Relaxed structures from a DFT study of a Ga dangling bond (backed by three N) near the interface of Si3N4 on the polar faces of GaN

They can include metastable forms and reference structures, such as a clean host or a free molecule. Learned potentials proposed many of the starting structures, and made any amorphous part.

A reaction's end (Ga75H22N146Si50, net moment 1 μB), relaxed in r2SCAN:
293
Lattice="11.4786 0 0 -0.4415 11.4701 0 -0.2932 -0.2245 23.9293" pbc="T T T"
H 7.246 10.302 0.023
N 10.16 1.232 0.447
N 0.032 6.629 0.546
N 9.183 4.404 0.688
N 1.686 0.433 0.84
N 6.993 1.966 0.797
N 3.838 2.715 0.841
N 0.762 3.567 0.839
N 6.132 4.981 0.766
N 2.168 8.857 0.83
N 10.539 9.635 0.782
N 4.302 11.092 0.784
N 3.058 5.777 0.862
N 8.304 7.355 0.927
N 5.265 8.079 0.892
N 7.418 10.404 1.012
Ga 8.738 2.499 1.253
Ga 10.135 7.84 1.348
Ga 9.233 10.972 1.317
Ga 6.529 0.274 1.447
Ga 0.404 1.679 1.36
Ga 5.692 3.172 1.409
Ga 10.95 4.875 1.421
Ga 4.752 6.262 1.413
Ga 1.785 7.029 1.365
Ga 0.842 10.183 1.384
Ga 3.372 0.902 1.456
Ga 2.583 4.087 1.466
Ga 7.846 5.561 1.461
Ga 3.917 9.338 1.491
Ga 6.999 8.614 1.557
N 0.357 1.742 3.337
N 8.797 2.505 3.269
N 10.968 4.833 3.34
N 1.694 7.089 3.35
N 10.108 7.847 3.309
N 9.222 10.938 3.296
N 6.534 0.197 3.4
N 3.474 0.949 3.405
N 5.654 3.261 3.368
N 2.571 4.003 3.407
N 7.876 5.55 3.381
N 4.816 6.316 3.383
N 3.911 9.364 3.41
N 0.816 10.124 3.358
N 7.004 8.612 3.46
Ga 1.682 0.451 3.988
Ga 10.093 1.237 3.991
Ga 7.013 1.997 3.958
Ga 3.902 2.735 4.028
Ga 0.804 3.51 3.998
Ga 9.212 4.268 3.983
Ga 6.103 5.03 4.02
Ga 3.025 5.807 3.983
Ga -0.05 6.602 4.016
Ga 8.353 7.335 4.016
Ga 2.122 8.862 4.018
Ga 10.533 9.647 3.973
Ga 7.458 10.427 4.003
Ga 5.231 8.083 4.055
Ga 4.345 11.158 4.054
N 7.009 1.989 5.927
N 9.218 4.276 5.933
N 3.023 5.805 5.948
N 10.531 9.647 5.932
N 1.689 0.458 5.96
N 10.095 1.224 5.954
N 3.903 2.744 5.979
N 0.811 3.511 5.954
N 6.117 5.032 5.961
N -0.064 6.582 5.962
N 8.346 7.344 5.956
N 5.23 8.094 5.987
N 2.131 8.874 5.965
N 7.457 10.414 5.953
N 4.345 11.16 5.997
Ga 6.565 0.21 6.592
Ga 3.448 0.966 6.62
Ga 0.382 1.733 6.623
Ga 8.764 2.494 6.584
Ga 5.675 3.244 6.593
Ga 2.578 4.024 6.602
Ga 10.982 4.789 6.593
Ga 7.886 5.554 6.563
Ga 4.786 6.299 6.599
Ga 1.714 7.086 6.594
Ga 10.106 7.878 6.6
Ga 7.007 8.625 6.574
Ga 3.896 9.368 6.605
Ga 0.811 10.15 6.618
Ga 9.219 10.911 6.605
N 8.759 2.5 8.535
N 5.669 3.237 8.544
N 10.996 4.79 8.545
N 7.883 5.567 8.5
N 4.791 6.288 8.545
N 1.72 7.089 8.535
N 10.113 7.905 8.55
N 7 8.627 8.517
N 3.894 9.351 8.541
N 6.558 0.197 8.551
N 3.451 0.967 8.578
N 0.392 1.729 8.596
N 2.579 4.019 8.562
N 0.821 10.148 8.588
N 9.22 10.908 8.563
Ga 9.208 4.302 9.129
Ga -0.051 6.602 9.14
Ga 8.338 7.355 9.121
Ga 5.239 8.082 9.138
Ga 10.085 1.228 9.186
Ga 6.996 1.98 9.189
Ga 3.901 2.753 9.219
Ga 0.836 3.514 9.248
Ga 6.132 5.018 9.158
Ga 3.017 5.802 9.2
Ga 2.138 8.86 9.221
Ga 7.45 10.397 9.183
Ga 4.33 11.135 9.153
Ga 1.709 0.441 9.279
Ga 10.55 9.681 9.282
N 8.351 7.379 11.036
N 10.057 1.243 11.121
N 9.201 4.343 11.052
N 6.147 4.986 11.107
N 3.01 5.809 11.145
N -0.055 6.636 11.06
N 5.255 8.044 11.073
N 7.441 10.393 11.15
N 4.31 11.068 11.084
N 6.995 1.961 11.158
N 3.899 2.768 11.183
N 2.151 8.835 11.18
N 1.726 0.428 11.26
N 0.83 3.524 11.252
N 10.562 9.744 11.315
Ga 6.489 0.151 11.711
Ga 8.776 2.566 11.696
Ga 10.963 4.869 11.656
Ga 7.874 5.626 11.716
Ga 4.806 6.254 11.704
Ga 10.097 7.9 11.734
Ga 7.005 8.59 11.701
Ga 3.941 9.276 11.746
Ga 3.532 0.943 11.836
Ga 0.344 1.701 11.841
Ga 5.675 3.222 11.789
Ga 1.679 7.056 11.819
Ga 2.606 4.067 11.933
Ga 9.134 11.001 11.864
Ga 0.936 10.109 12.008
H 0.099 1.471 13.373
N 6.102 -0.041 13.539
H 2.65 1.973 13.486
N 8.952 2.953 13.549
N 10.795 5.207 13.588
N 8.085 5.782 13.632
N 5.029 6.122 13.599
N 10 7.827 13.632
N 6.992 8.297 13.595
H 1.997 1.659 13.701
N 1.401 7.136 13.741
N 4.06 8.692 13.743
N 2.958 4.33 13.809
N 9.03 -0.011 13.93
N 5.591 3.171 13.861
H -0.013 4.542 14.006
N 1.564 9.823 13.968
H 6.562 3.416 14.096
Si 9.152 4.576 14.081
H 4.261 9.635 14.114
Si 8.403 7.425 14.151
Si 5.501 7.628 14.194
Si -0.217 6.843 14.268
H 0.425 2.665 14.448
Si 4.567 4.675 14.357
Si 2.386 8.342 14.483
H 9.328 10.961 14.477
Si 5.596 1.315 14.551
Si 6.962 11.156 14.613
Si 8.834 1.709 14.703
N 0.55 3.399 15.147
N 7.25 1.364 15.257
Si 2.175 3.916 15.264
Si 0.879 10.582 15.269
N 1.503 0.787 15.545
N 9.203 4.328 15.748
N 10.655 10.63 15.695
N 3.358 2.728 15.837
N 4.648 0.444 15.898
N 10.089 1.833 15.914
N 5.694 7.648 15.907
N 8.469 7.856 15.861
N 6.592 10.17 15.934
N -0.388 6.788 16.02
N 4.707 4.829 16.091
Si 10.611 3.456 16.174
N 2.806 8.038 16.171
Si -0.123 0.791 16.299
Si 3.019 1.167 16.291
H 9.043 5.116 16.361
N 1.95 5.252 16.404
Si 7.04 8.583 16.448
Si 9.803 7.58 16.904
Si 4.376 7.921 16.903
N 1.28 10.01 16.907
Si 5.268 10.857 16.919
Si 4.533 3.332 16.972
H 6.413 2.045 17.058
Si 3.446 5.387 17.208
Si 0.497 5.748 17.158
Si -0.37 10.187 17.316
N 4.248 9.569 17.538
N 11.071 4.202 17.616
Si 2.51 9.157 17.61
N 5.688 2.348 17.714
H 6.809 6.039 17.841
N 2.597 1.341 17.938
N -0.151 0.307 18.018
N 10.296 8.906 17.955
N 9.396 6.427 18.093
N 4.063 6.692 18.105
N 6.854 0.114 18.175
N 3.494 3.989 18.194
N 7.086 8.759 18.16
H 2.045 0.602 18.347
N 0.603 6.741 18.595
H 8.74 2.129 18.659
Si 7.924 5.983 18.798
Si 2.669 2.724 18.941
Si 7.369 10.353 18.887
N 9.64 2.197 19.128
Si 10.059 3.877 19.055
Si 5.912 1.267 19.151
N 8.353 4.417 19.338
N 2.107 8.841 19.345
Si 10.357 0.676 19.433
Si 10.564 6.504 19.378
N 8.975 10.663 19.517
Si 6.501 8.117 19.726
Si 10.106 9.287 19.657
Si 4.276 6.27 19.83
Si 1.604 7.26 19.949
N 4.975 -0.071 19.955
N 1.293 3.019 19.966
N 3.806 2.297 20.13
N 10.925 4.968 20.08
N 5.426 4.895 20.169
N 2.564 5.85 20.275
N 7.497 6.852 20.253
N 9.898 7.76 20.328
N 4.893 7.916 20.279
N 6.636 9.747 20.323
N 6.397 2.467 20.367
Si 7.114 4.029 20.439
N 2.14 0.311 20.514
Si 1.121 4.645 20.616
N -0.03 9.88 20.608
Si 1.717 10.056 20.591
Si 3.774 0.735 20.8
Si 4.894 3.362 20.759
Si 4.779 9.731 20.809
N 10.987 0.929 21.144
Si 1.128 1.591 21.059
H -0.388 10.695 21.124
Si 8.691 7.363 21.478
H 0.166 8.226 21.529
N 0.705 7.361 21.569
N 3.137 9.87 21.684
Si 7.258 10.089 21.922
N 8.362 0.28 22.153
N 7.363 4.294 22.177
N 0.773 4.824 22.325
N 8.203 8.74 22.325
N 4.518 3.633 22.418
N 9.545 6.02 22.369
N 5.529 10.142 22.41
H 7.562 0.818 22.511
N 4.077 0.935 22.477
Si 9.802 1.254 22.506
N 1.675 2.297 22.541
N 10.12 3.029 22.524
H 5.498 6.117 22.565
Si -0.163 6.232 22.654
Si 8.968 4.39 22.841
Si 5.787 4.719 22.946
Si 3.428 2.402 23.049
Si 0.38 3.348 23.047
Si 4.05 10.824 22.964
H 1.933 8.63 23.737
H 10.174 9.395 23.69
H 7.957 7.284 23.846
H 5.01 7.909 23.802

A reaction's end (Ga75H22N146Si50, net moment 1 μB), relaxed in r2SCAN under constraints:
293
Lattice="11.4786 0 0 -0.4415 11.4701 0 -0.2932 -0.2245 23.9293" pbc="T T T"
H 7.236 10.303 0.024
N 10.16 1.232 0.446
N 0.033 6.629 0.548
N 9.183 4.405 0.689
N 1.685 0.433 0.842
N 6.992 1.966 0.798
N 3.838 2.714 0.842
N 0.762 3.567 0.84
N 6.132 4.981 0.768
N 2.166 8.856 0.831
N 10.537 9.635 0.782
N 4.302 11.091 0.784
N 3.057 5.776 0.865
N 8.303 7.354 0.928
N 5.264 8.078 0.894
N 7.415 10.404 1.012
Ga 8.736 2.5 1.252
Ga 10.134 7.839 1.347
Ga 9.231 10.973 1.314
Ga 6.528 0.275 1.449
Ga 0.402 1.68 1.36
Ga 5.691 3.172 1.41
Ga 10.95 4.874 1.422
Ga 4.752 6.261 1.416
Ga 1.784 7.029 1.367
Ga 0.84 10.183 1.385
Ga 3.371 0.902 1.455
Ga 2.583 4.086 1.466
Ga 7.845 5.56 1.463
Ga 3.916 9.338 1.491
Ga 6.998 8.614 1.558
N 0.354 1.742 3.338
N 8.793 2.505 3.27
N 10.966 4.832 3.342
N 10.104 7.846 3.31
N 9.218 10.938 3.295
N 6.531 0.198 3.402
N 3.472 0.948 3.406
N 5.652 3.26 3.37
N 2.569 4.002 3.408
N 7.873 5.548 3.383
N 4.813 6.315 3.386
N 1.692 7.088 3.352
N 3.908 9.363 3.411
N 0.813 10.122 3.36
N 7.001 8.612 3.462
Ga 1.679 0.45 3.986
Ga 10.088 1.237 3.989
Ga 7.01 1.997 3.962
Ga 3.9 2.735 4.029
Ga 0.803 3.51 3.999
Ga 9.209 4.267 3.984
Ga 6.1 5.028 4.024
Ga 3.023 5.805 3.987
Ga -0.053 6.602 4.016
Ga 8.35 7.334 4.016
Ga 2.12 8.86 4.019
Ga 10.528 9.646 3.972
Ga 7.454 10.427 4.004
Ga 5.228 8.082 4.056
Ga 4.342 11.157 4.054
N 7.002 1.989 5.933
N 9.213 4.274 5.936
N 10.524 9.645 5.931
N 1.683 0.456 5.96
N 10.087 1.224 5.952
N 3.9 2.742 5.979
N 0.81 3.512 5.955
N 6.111 5.028 5.967
N 3.019 5.8 5.953
N -0.068 6.582 5.963
N 8.34 7.342 5.957
N 5.225 8.093 5.99
N 2.128 8.872 5.967
N 7.451 10.413 5.955
N 4.341 11.158 5.998
Ga 6.559 0.209 6.596
Ga 3.444 0.966 6.618
Ga 0.373 1.734 6.615
Ga 8.758 2.493 6.588
Ga 5.667 3.241 6.603
Ga 2.577 4.019 6.611
Ga 10.978 4.788 6.592
Ga 7.881 5.551 6.566
Ga 4.781 6.298 6.603
Ga 1.711 7.082 6.594
Ga 10.099 7.876 6.599
Ga 7.002 8.624 6.575
Ga 3.893 9.368 6.607
Ga 0.804 10.146 6.611
Ga 9.213 10.912 6.605
N 8.752 2.498 8.541
N 10.991 4.791 8.545
N 7.874 5.563 8.502
N 4.785 6.287 8.549
N 1.717 7.084 8.537
N 10.105 7.901 8.549
N 6.995 8.626 8.517
N 3.891 9.354 8.546
N 6.549 0.197 8.556
N 3.442 0.963 8.573
N 0.378 1.734 8.585
N 5.655 3.232 8.559
N 2.582 4.008 8.575
N 0.81 10.14 8.582
N 9.212 10.91 8.563
Ga 9.202 4.302 9.131
Ga -0.056 6.601 9.14
Ga 8.33 7.351 9.121
Ga 5.234 8.081 9.139
Ga 1.693 0.444 9.247
Ga 10.079 1.228 9.194
Ga 6.989 1.979 9.2
Ga 3.894 2.733 9.25
Ga 0.83 3.514 9.245
Ga 6.123 5.015 9.164
Ga 3.013 5.795 9.206
Ga 2.134 8.857 9.215
Ga 7.443 10.396 9.184
Ga 4.322 11.139 9.16
Ga 10.537 9.677 9.274
N 8.341 7.375 11.036
N 10.054 1.244 11.133
N 9.198 4.345 11.054
N 6.133 4.984 11.11
N -0.057 6.638 11.06
N 5.247 8.047 11.075
N 7.433 10.391 11.147
N 4.295 11.085 11.092
N 1.676 0.426 11.215
N 6.991 1.962 11.167
N 3.889 2.703 11.232
N 0.826 3.528 11.243
N 3.005 5.792 11.153
N 2.148 8.837 11.176
N 10.538 9.738 11.308
Ga 6.486 0.15 11.721
Ga 8.77 2.57 11.702
Ga 10.961 4.871 11.656
Ga 7.865 5.622 11.719
Ga 4.797 6.256 11.712
Ga 10.086 7.893 11.732
Ga 7 8.59 11.704
Ga 3.939 9.284 11.747
Ga 0.337 1.715 11.844
Ga 5.674 3.223 11.818
Ga 1.678 7.053 11.816
Ga 3.467 0.884 11.86
Ga 2.603 4.04 11.943
Ga 9.118 11.005 11.876
Ga 0.903 10.104 11.957
H 3.069 -0.11 13.274
H 0.234 1.503 13.382
N 6.099 -0.069 13.539
N 8.969 2.957 13.549
N 10.809 5.21 13.59
N 8.091 5.781 13.633
N 4.995 6.138 13.607
N 10.004 7.827 13.632
N 6.993 8.288 13.594
H 4.134 1.378 13.651
N 1.404 7.16 13.743
N 4.069 8.706 13.745
N 2.966 4.274 13.809
N 9.022 -0.005 13.932
N 5.642 3.24 13.857
H -0.003 4.542 14.01
N 1.58 9.836 13.951
H 6.604 3.493 14.102
Si 9.162 4.578 14.082
H 4.283 9.651 14.107
Si 8.406 7.425 14.152
Si 5.502 7.632 14.199
Si -0.214 6.846 14.272
Si 4.582 4.668 14.355
Si 5.504 1.31 14.507
H 0.453 2.655 14.454
Si 2.416 8.339 14.489
H 9.318 10.97 14.479
Si 6.946 11.179 14.62
Si 8.814 1.718 14.705
N 7.222 1.378 15.234
N 0.558 3.393 15.155
Si 2.187 3.897 15.274
Si 0.893 10.601 15.27
N 1.524 0.803 15.515
N 9.21 4.33 15.748
N 10.673 10.636 15.683
N 4.645 0.42 15.928
N 10.087 1.831 15.908
N 3.376 2.725 15.857
N 5.702 7.652 15.91
N 8.476 7.861 15.859
N 6.596 10.177 15.938
N -0.382 6.789 16.02
N 4.712 4.832 16.092
Si 10.615 3.453 16.173
N 2.818 8.042 16.172
Si -0.111 0.802 16.285
Si 3.031 1.162 16.298
H 9.05 5.117 16.363
N 1.957 5.249 16.402
Si 7.047 8.592 16.447
Si 9.809 7.582 16.903
Si 4.388 7.921 16.912
N 1.293 10.016 16.901
Si 5.27 10.855 16.927
H 6.407 2.03 17.041
Si 4.549 3.336 16.98
Si 3.453 5.386 17.207
Si 0.504 5.745 17.157
Si -0.361 10.192 17.308
N 11.074 4.202 17.615
Si 2.521 9.162 17.613
N 4.259 9.561 17.555
N 5.703 2.348 17.715
H 6.813 6.041 17.841
N 2.586 1.348 17.939
N 10.307 8.911 17.949
N -0.146 0.311 18.007
N 9.4 6.43 18.092
N 4.066 6.691 18.108
N 6.864 0.114 18.18
N 3.505 3.994 18.201
N 7.095 8.76 18.161
H 2.035 0.611 18.354
H 8.749 2.13 18.643
N 0.608 6.74 18.594
Si 7.929 5.986 18.799
Si 2.673 2.729 18.941
Si 7.378 10.354 18.887
N 9.643 2.198 19.125
Si 10.063 3.879 19.054
Si 5.925 1.269 19.15
N 8.357 4.42 19.338
N 2.108 8.844 19.343
Si 10.363 0.679 19.426
Si 10.569 6.505 19.376
N 8.984 10.665 19.514
Si 6.506 8.119 19.726
Si 10.114 9.29 19.654
Si 4.28 6.271 19.831
Si 1.608 7.261 19.948
N 4.981 -0.067 19.955
N 1.296 3.023 19.967
N 3.806 2.301 20.134
N 10.928 4.971 20.08
N 5.431 4.897 20.173
N 2.568 5.853 20.278
N 7.502 6.854 20.253
N 9.903 7.764 20.324
N 4.898 7.917 20.28
N 6.643 9.748 20.324
N 6.4 2.47 20.37
Si 7.117 4.033 20.44
N 2.145 0.314 20.515
Si 1.125 4.648 20.617
N -0.025 9.883 20.608
Si 1.721 10.059 20.591
Si 3.779 0.738 20.799
Si 4.897 3.364 20.76
Si 4.785 9.734 20.807
N 10.991 0.933 21.14
Si 1.133 1.594 21.058
H -0.384 10.698 21.122
Si 8.697 7.367 21.476
H 0.168 8.228 21.529
N 0.708 7.363 21.57
N 3.141 9.871 21.682
Si 7.263 10.09 21.922
N 8.365 0.282 22.151
N 7.366 4.297 22.178
N 0.775 4.826 22.327
N 8.209 8.742 22.326
N 4.52 3.634 22.419
N 9.549 6.023 22.369
N 5.533 10.144 22.41
H 7.564 0.821 22.502
N 4.08 0.936 22.477
Si 9.805 1.256 22.503
N 1.677 2.298 22.542
N 10.122 3.031 22.524
H 5.498 6.119 22.569
Si -0.161 6.234 22.654
Si 8.971 4.393 22.841
Si 5.789 4.72 22.947
Si 3.43 2.403 23.049
Si 0.382 3.349 23.047
Si 4.053 10.824 22.963
H 1.931 8.629 23.738
H 10.172 9.393 23.69
H 7.955 7.282 23.847
H 5.009 7.907 23.804

A reaction's end (Ga75H22N146Si50, net moment 1 μB), relaxed in r2SCAN:
293
Lattice="11.4786 0 0 -0.4415 11.4701 0 -0.2932 -0.2245 23.9293" pbc="T T T"
H 7.246 10.303 0.023
N 10.16 1.232 0.447
N 0.033 6.629 0.546
N 9.183 4.404 0.688
N 1.686 0.433 0.84
N 6.993 1.966 0.797
N 3.838 2.715 0.841
N 0.762 3.566 0.839
N 6.132 4.981 0.766
N 2.168 8.857 0.83
N 10.539 9.635 0.782
N 4.302 11.092 0.784
N 3.058 5.776 0.863
N 8.305 7.355 0.927
N 5.265 8.079 0.892
N 7.418 10.405 1.012
Ga 8.738 2.499 1.253
Ga 10.135 7.84 1.348
Ga 9.233 10.972 1.317
Ga 6.529 0.274 1.447
Ga 0.404 1.679 1.36
Ga 5.692 3.172 1.409
Ga 10.95 4.875 1.421
Ga 4.752 6.262 1.413
Ga 1.785 7.029 1.365
Ga 0.842 10.183 1.384
Ga 3.372 0.902 1.456
Ga 2.583 4.087 1.466
Ga 7.846 5.561 1.461
Ga 3.917 9.338 1.491
Ga 6.999 8.614 1.557
N 0.357 1.742 3.337
N 8.797 2.505 3.269
N 10.968 4.833 3.34
N 1.694 7.089 3.35
N 10.108 7.847 3.309
N 9.222 10.938 3.296
N 6.534 0.197 3.4
N 3.474 0.949 3.406
N 5.654 3.261 3.368
N 2.571 4.003 3.408
N 7.876 5.55 3.381
N 4.816 6.316 3.383
N 3.911 9.364 3.41
N 0.816 10.124 3.358
N 7.004 8.612 3.461
Ga 1.682 0.451 3.988
Ga 10.093 1.237 3.991
Ga 7.013 1.997 3.958
Ga 3.902 2.735 4.028
Ga 0.804 3.51 3.998
Ga 9.212 4.268 3.983
Ga 6.103 5.03 4.02
Ga 3.025 5.807 3.983
Ga -0.051 6.602 4.016
Ga 8.353 7.335 4.016
Ga 2.122 8.862 4.018
Ga 10.533 9.647 3.973
Ga 7.458 10.427 4.003
Ga 5.231 8.083 4.055
Ga 4.345 11.158 4.054
N 7.009 1.989 5.927
N 9.218 4.276 5.933
N 3.023 5.805 5.948
N 10.531 9.647 5.932
N 1.689 0.458 5.96
N 10.095 1.224 5.954
N 3.903 2.744 5.979
N 0.811 3.511 5.954
N 6.117 5.032 5.961
N -0.064 6.582 5.963
N 8.346 7.344 5.956
N 5.23 8.094 5.987
N 2.131 8.874 5.965
N 7.457 10.414 5.953
N 4.345 11.16 5.998
Ga 6.565 0.21 6.592
Ga 3.448 0.966 6.621
Ga 0.382 1.733 6.623
Ga 8.764 2.494 6.584
Ga 5.675 3.244 6.593
Ga 2.578 4.024 6.602
Ga 10.982 4.789 6.593
Ga 7.886 5.554 6.564
Ga 4.786 6.299 6.599
Ga 1.714 7.086 6.594
Ga 10.106 7.878 6.601
Ga 7.007 8.625 6.574
Ga 3.896 9.368 6.605
Ga 0.811 10.15 6.618
Ga 9.219 10.91 6.605
N 8.76 2.5 8.535
N 5.669 3.237 8.544
N 10.996 4.79 8.546
N 7.883 5.567 8.5
N 4.792 6.288 8.545
N 1.72 7.089 8.535
N 10.113 7.905 8.55
N 7.001 8.627 8.517
N 3.894 9.351 8.542
N 6.558 0.197 8.551
N 3.451 0.967 8.578
N 0.392 1.729 8.596
N 2.579 4.019 8.562
N 0.821 10.148 8.588
N 9.22 10.908 8.563
Ga 9.208 4.302 9.129
Ga -0.051 6.602 9.14
Ga 8.338 7.355 9.121
Ga 5.239 8.082 9.138
Ga 10.085 1.228 9.186
Ga 6.996 1.98 9.189
Ga 3.901 2.753 9.22
Ga 0.836 3.514 9.248
Ga 6.132 5.018 9.158
Ga 3.017 5.802 9.2
Ga 2.138 8.86 9.221
Ga 7.45 10.397 9.183
Ga 4.33 11.135 9.154
Ga 1.709 0.441 9.28
Ga 10.55 9.681 9.282
N 8.351 7.379 11.036
N 10.057 1.243 11.121
N 9.201 4.343 11.052
N 6.147 4.986 11.107
N 3.01 5.81 11.145
N -0.055 6.636 11.06
N 5.255 8.044 11.073
N 7.441 10.393 11.15
N 4.309 11.068 11.084
N 6.995 1.961 11.158
N 3.899 2.768 11.184
N 2.151 8.836 11.18
N 1.726 0.428 11.261
N 0.83 3.524 11.253
N 10.562 9.744 11.316
Ga 6.489 0.151 11.711
Ga 8.776 2.566 11.696
Ga 10.963 4.87 11.656
Ga 7.874 5.626 11.716
Ga 4.806 6.254 11.705
Ga 10.097 7.9 11.734
Ga 7.006 8.59 11.701
Ga 3.941 9.276 11.746
Ga 3.532 0.944 11.838
Ga 0.344 1.701 11.842
Ga 5.675 3.222 11.789
Ga 1.679 7.056 11.819
Ga 2.606 4.068 11.932
Ga 9.134 11.001 11.864
Ga 0.936 10.109 12.008
H 0.097 1.469 13.374
N 6.103 -0.041 13.539
H 2.644 1.983 13.486
N 8.952 2.953 13.549
N 10.795 5.207 13.588
N 8.085 5.782 13.633
N 5.03 6.122 13.599
N 10 7.827 13.633
N 6.992 8.297 13.595
H 1.998 1.657 13.701
N 1.402 7.136 13.741
N 4.06 8.692 13.743
N 2.959 4.33 13.809
N 9.03 -0.01 13.93
N 5.592 3.171 13.861
H -0.013 4.543 14.006
N 1.564 9.824 13.968
H 6.562 3.415 14.096
Si 9.152 4.576 14.081
H 4.261 9.635 14.114
Si 8.404 7.425 14.151
Si 5.501 7.628 14.194
Si -0.217 6.843 14.268
H 0.424 2.665 14.448
Si 4.567 4.675 14.357
Si 2.387 8.342 14.483
H 9.329 10.961 14.477
Si 5.596 1.315 14.551
Si 6.963 11.156 14.613
Si 8.834 1.709 14.703
N 0.55 3.4 15.147
N 7.25 1.364 15.257
Si 2.176 3.917 15.264
Si 0.879 10.582 15.27
N 1.503 0.787 15.544
N 9.203 4.328 15.748
N 10.655 10.629 15.696
N 3.358 2.728 15.837
N 4.648 0.444 15.897
N 10.089 1.833 15.914
N 5.695 7.648 15.907
N 8.469 7.856 15.861
N 6.593 10.17 15.934
N -0.388 6.788 16.02
N 4.707 4.829 16.091
Si 10.611 3.456 16.174
N 2.806 8.038 16.171
Si -0.123 0.791 16.299
Si 3.019 1.167 16.291
H 9.044 5.117 16.361
N 1.95 5.252 16.404
Si 7.04 8.583 16.448
Si 9.803 7.58 16.904
Si 4.376 7.921 16.903
N 1.28 10.009 16.907
Si 5.268 10.857 16.919
Si 4.533 3.332 16.971
H 6.413 2.045 17.058
Si 3.447 5.387 17.208
Si 0.498 5.748 17.158
Si -0.37 10.187 17.316
N 4.248 9.569 17.538
N 11.072 4.202 17.615
Si 2.511 9.157 17.61
N 5.688 2.348 17.714
H 6.809 6.039 17.841
N 2.597 1.341 17.938
N -0.15 0.307 18.019
N 10.296 8.906 17.955
N 9.396 6.427 18.093
N 4.063 6.692 18.105
N 6.854 0.114 18.175
N 3.494 3.989 18.194
N 7.086 8.759 18.16
H 2.044 0.603 18.346
N 0.603 6.741 18.595
H 8.74 2.129 18.659
Si 7.924 5.983 18.798
Si 2.67 2.724 18.941
Si 7.37 10.353 18.887
N 9.64 2.196 19.128
Si 10.06 3.877 19.054
Si 5.912 1.267 19.151
N 8.353 4.417 19.337
N 2.107 8.841 19.345
Si 10.357 0.676 19.433
Si 10.564 6.504 19.378
N 8.975 10.663 19.517
Si 6.501 8.117 19.726
Si 10.106 9.287 19.658
Si 4.276 6.27 19.83
Si 1.604 7.26 19.948
N 4.975 -0.071 19.955
N 1.293 3.018 19.966
N 3.806 2.297 20.13
N 10.925 4.968 20.08
N 5.426 4.895 20.169
N 2.564 5.85 20.275
N 7.497 6.852 20.253
N 9.898 7.76 20.328
N 4.893 7.916 20.279
N 6.636 9.747 20.323
N 6.397 2.467 20.367
Si 7.114 4.029 20.439
N 2.14 0.311 20.514
Si 1.122 4.645 20.616
N -0.03 9.88 20.608
Si 1.717 10.056 20.591
Si 3.774 0.735 20.8
Si 4.894 3.362 20.759
Si 4.779 9.731 20.809
N 10.987 0.929 21.144
Si 1.128 1.591 21.059
H -0.388 10.695 21.124
Si 8.692 7.363 21.478
H 0.166 8.226 21.529
N 0.706 7.361 21.569
N 3.137 9.87 21.684
Si 7.259 10.089 21.922
N 8.362 0.28 22.153
N 7.363 4.294 22.177
N 0.773 4.824 22.325
N 8.203 8.739 22.325
N 4.518 3.633 22.418
N 9.545 6.02 22.369
N 5.529 10.142 22.41
H 7.562 0.817 22.511
N 4.077 0.935 22.477
Si 9.802 1.254 22.506
N 1.675 2.296 22.541
N 10.12 3.029 22.524
H 5.498 6.117 22.566
Si -0.163 6.232 22.654
Si 8.968 4.39 22.841
Si 5.787 4.719 22.946
Si 3.428 2.402 23.049
Si 0.38 3.348 23.047
Si 4.05 10.823 22.964
H 1.933 8.63 23.737
H 10.174 9.395 23.69
H 7.957 7.284 23.846
H 5.01 7.909 23.802
